Relaxed structures: R-3m Sr3V2O8(0001) on P42/mnm SnO2(101)

2 cells of Sr3V2O8(0001) on 2 of SnO2(101), with [1-210] along [10-1]; the film is strained by +2.7% and −1.6% in the plane and −0.1% along its normal. The learned potential PET-MAD placed the film on the substrate, for up to three pairs of terminations. DFT then relaxed up to 6 Å on each side of the interface, with the rest of the substrate held and the rest of the film rigid, and the same atoms of each slab alone.

The interface (104 O, 28 Sn, 18 Sr and 12 V atoms), relaxed in r2SCAN+rVV10:
162
Lattice="0 5.7317 0 -9.5039 0 0 0 0 51.2" pbc="T T F"
O -8.627 0.989 6.534
O -3.876 0.989 6.534
O -8.009 3.851 6.533
O -3.257 3.851 6.533
Sn -7.309 2.227 7.407
Sn -2.557 2.227 7.407
Sn -9.322 5.092 7.407
Sn -4.57 5.092 7.407
O -6.218 0.513 8.105
O -1.466 0.513 8.105
O -5.663 3.379 8.107
O -0.911 3.379 8.107
O -8.049 2.027 9.288
O -3.297 2.027 9.288
O -8.584 4.892 9.289
O -3.832 4.892 9.289
Sn -7.097 0.357 10.014
Sn -2.345 0.357 10.014
Sn -4.784 3.222 10.014
Sn -0.032 3.222 10.014
O -5.679 1.568 10.835
O -0.927 1.568 10.835
O -6.204 4.433 10.833
O -1.452 4.433 10.833
O -8.052 0.232 11.862
O -3.3 0.232 11.862
O -8.58 3.098 11.862
O -3.828 3.098 11.862
Sn -4.752 1.436 12.674
Sn 0 1.436 12.674
Sn -7.128 4.302 12.674
Sn -2.376 4.302 12.674
O -6.204 2.64 13.486
O -1.452 2.64 13.486
O -5.676 5.506 13.486
O -0.923 5.506 13.486
O -8.58 1.306 14.519
O -3.828 1.306 14.519
O -8.052 4.172 14.519
O -3.3 4.172 14.519
Sn -7.128 2.51 15.331
Sn -2.376 2.51 15.331
Sn -4.752 5.376 15.331
Sn 0 5.376 15.331
O -6.204 0.848 16.143
O -1.452 0.848 16.143
O -5.676 3.714 16.143
O -0.923 3.714 16.143
O -8.052 2.38 17.176
O -3.3 2.38 17.176
O -8.58 5.246 17.176
O -3.828 5.246 17.176
Sn -7.128 0.718 17.988
Sn -2.376 0.718 17.988
Sn -4.752 3.584 17.988
Sn 0 3.584 17.988
O -5.676 1.922 18.8
O -0.923 1.922 18.8
O -6.204 4.788 18.8
O -1.452 4.788 18.8
O -8.046 0.605 19.834
O -3.301 0.575 19.832
O -3.827 3.439 19.826
O -8.58 3.469 19.832
Sn -9.493 1.82 20.647
Sn -4.72 1.777 20.645
Sn -2.405 4.635 20.637
Sn -7.132 4.68 20.642
O -0.93 0.121 21.348
O -5.662 0.134 21.444
O -6.182 2.998 21.378
O -1.471 2.991 21.442
O -8.563 1.609 22.507
O -8.048 4.474 22.494
O -3.284 4.544 22.535
O -3.868 1.697 22.566
Sn -6.979 2.766 23.209
Sn -0.133 5.61 23.167
Sn -2.322 2.855 23.34
Sn -4.822 5.705 23.33
O -6.339 1.145 24.144
O -1.345 1.206 24.058
O -0.781 4.008 24.107
O -5.82 4.105 24.141
O -3.894 0.151 25.187
O -3.005 3.219 25.347
Sr -0.925 2.176 26.179
V -3.082 4.747 26.208
Sr -6.322 5.373 26.214
O -8.29 3.634 26.647
O -1.603 5.259 26.859
O -8.459 0.918 26.986
O -5.993 2.073 27.157
V -7.621 2.32 27.505
O -4.122 4.554 27.533
O -1.74 2.411 28.581
Sr -9.204 4.977 28.693
O -6.578 5.252 28.692
Sr -4.394 2.49 28.814
O -7.986 2.652 29.144
V -1.449 2.297 30.248
V -6.228 5.248 30.313
O -0.495 0.952 30.718
O -5.095 3.986 30.747
O -5.564 1.038 30.79
O -0.876 3.814 30.83
O -3.001 2.018 30.914
O -7.743 5.004 31.047
Sr -7.768 2.354 31.459
Sr -3.016 5.22 31.459
Sr -4.598 2.328 32.867
Sr -9.351 5.194 32.867
O -6.977 0.874 33.475
O -2.244 0.929 33.481
O -9.348 2.369 33.456
O -2.225 3.74 33.475
O -6.995 3.795 33.481
O -4.596 5.235 33.456
V -1.435 2.335 34.059
V -6.187 5.2 34.059
O -4.642 2.348 35.274
O -9.394 5.213 35.274
Sr -7.768 2.338 35.516
Sr -3.017 5.204 35.516
O -1.386 2.331 35.758
O -6.138 5.197 35.758
V -4.594 2.342 36.973
V -9.346 5.208 36.973
O -8.543 0.884 37.553
O -3.799 0.941 37.557
O -6.186 2.294 37.574
O -8.551 3.807 37.557
O -3.791 3.75 37.553
O -1.433 5.16 37.574
Sr -1.432 2.354 38.166
Sr -6.184 5.22 38.166
Sr -7.766 2.328 39.574
Sr -3.014 5.194 39.574
O -0.559 0.859 40.036
O -5.311 3.724 40.036
O -5.501 0.943 40.229
O -2.986 2.171 40.187
O -0.749 3.809 40.229
O -7.738 5.037 40.187
V -4.597 2.321 40.705
V -9.349 5.187 40.705
O -8.1 2.471 41.989
O -3.348 5.337 41.989
Sr -1.261 2.117 42.244
Sr -6.013 4.982 42.244
O -4.659 2.583 42.379
O -9.411 5.448 42.379
V -7.759 2.257 43.649
V -3.007 5.123 43.649
O -6.62 1.02 43.977
O -1.868 3.885 43.977
O -2.442 0.884 44.263
O -7.194 3.75 44.263
O -9.218 1.877 44.425
O -4.466 4.743 44.425
Sr -4.542 2.244 44.65
Sr -9.294 5.109 44.65

The strained slab of R-3m Sr3V2O8(0001) alone (48 O, 18 Sr and 12 V atoms), relaxed in r2SCAN+rVV10:
78
Lattice="0 5.7317 0 -9.5039 0 0 0 0 32" pbc="T T F"
Sr -1.354 2.421 6.866
Sr -6.407 5.293 6.891
O -6.283 2.774 7.096
O -1.596 5.685 7.061
O -8.453 1.06 7.185
O -3.457 3.658 7.338
O -4.271 0.633 7.49
O -8.787 3.801 7.553
V -7.755 2.467 7.875
V -3.035 5.235 7.853
O -1.275 2.147 9.146
O -6.178 4.934 9.146
Sr -4.748 2.466 9.268
Sr -0.029 5.49 9.307
O -7.437 2.141 9.521
O -2.679 5.17 9.527
V -1.417 2.385 10.82
V -6.191 5.188 10.82
O -5.247 0.814 11.287
O -3.042 2.532 11.297
O -0.53 3.764 11.315
O -7.795 5.372 11.353
O -0.715 0.979 11.495
O -5.503 3.762 11.47
Sr -7.763 2.345 11.95
Sr -3.011 5.21 11.95
Sr -4.593 2.318 13.358
Sr -9.345 5.184 13.358
O -9.343 2.36 13.947
O -4.591 5.226 13.947
O -6.972 0.864 13.966
O -2.238 0.919 13.972
O -2.22 3.73 13.966
O -6.99 3.785 13.972
V -1.43 2.325 14.55
V -6.182 5.191 14.55
O -4.636 2.338 15.765
O -9.389 5.204 15.765
Sr -7.763 2.329 16.007
Sr -3.011 5.195 16.007
O -1.381 2.321 16.249
O -6.132 5.187 16.249
V -4.589 2.333 17.464
V -9.341 5.198 17.464
O -8.538 0.875 18.044
O -3.794 0.931 18.048
O -3.786 3.741 18.044
O -8.546 3.797 18.048
O -6.18 2.285 18.065
O -1.428 5.151 18.065
Sr -1.427 2.345 18.657
Sr -6.179 5.21 18.657
Sr -7.761 2.318 20.065
Sr -3.009 5.184 20.065
O -0.554 0.849 20.527
O -5.306 3.715 20.527
O -5.496 0.934 20.72
O -2.98 2.162 20.678
O -0.744 3.799 20.72
O -7.732 5.028 20.678
V -4.592 2.312 21.196
V -9.344 5.178 21.196
O -8.095 2.461 22.48
O -3.343 5.327 22.48
Sr -1.256 2.107 22.735
Sr -6.008 4.973 22.735
O -4.654 2.573 22.869
O -9.406 5.439 22.869
V -7.753 2.248 24.14
V -3.002 5.113 24.14
O -6.615 1.01 24.467
O -1.863 3.876 24.467
O -2.437 0.874 24.754
O -7.189 3.74 24.754
O -9.213 1.867 24.916
O -4.461 4.733 24.916
Sr -4.537 2.234 25.141
Sr -9.289 5.1 25.141
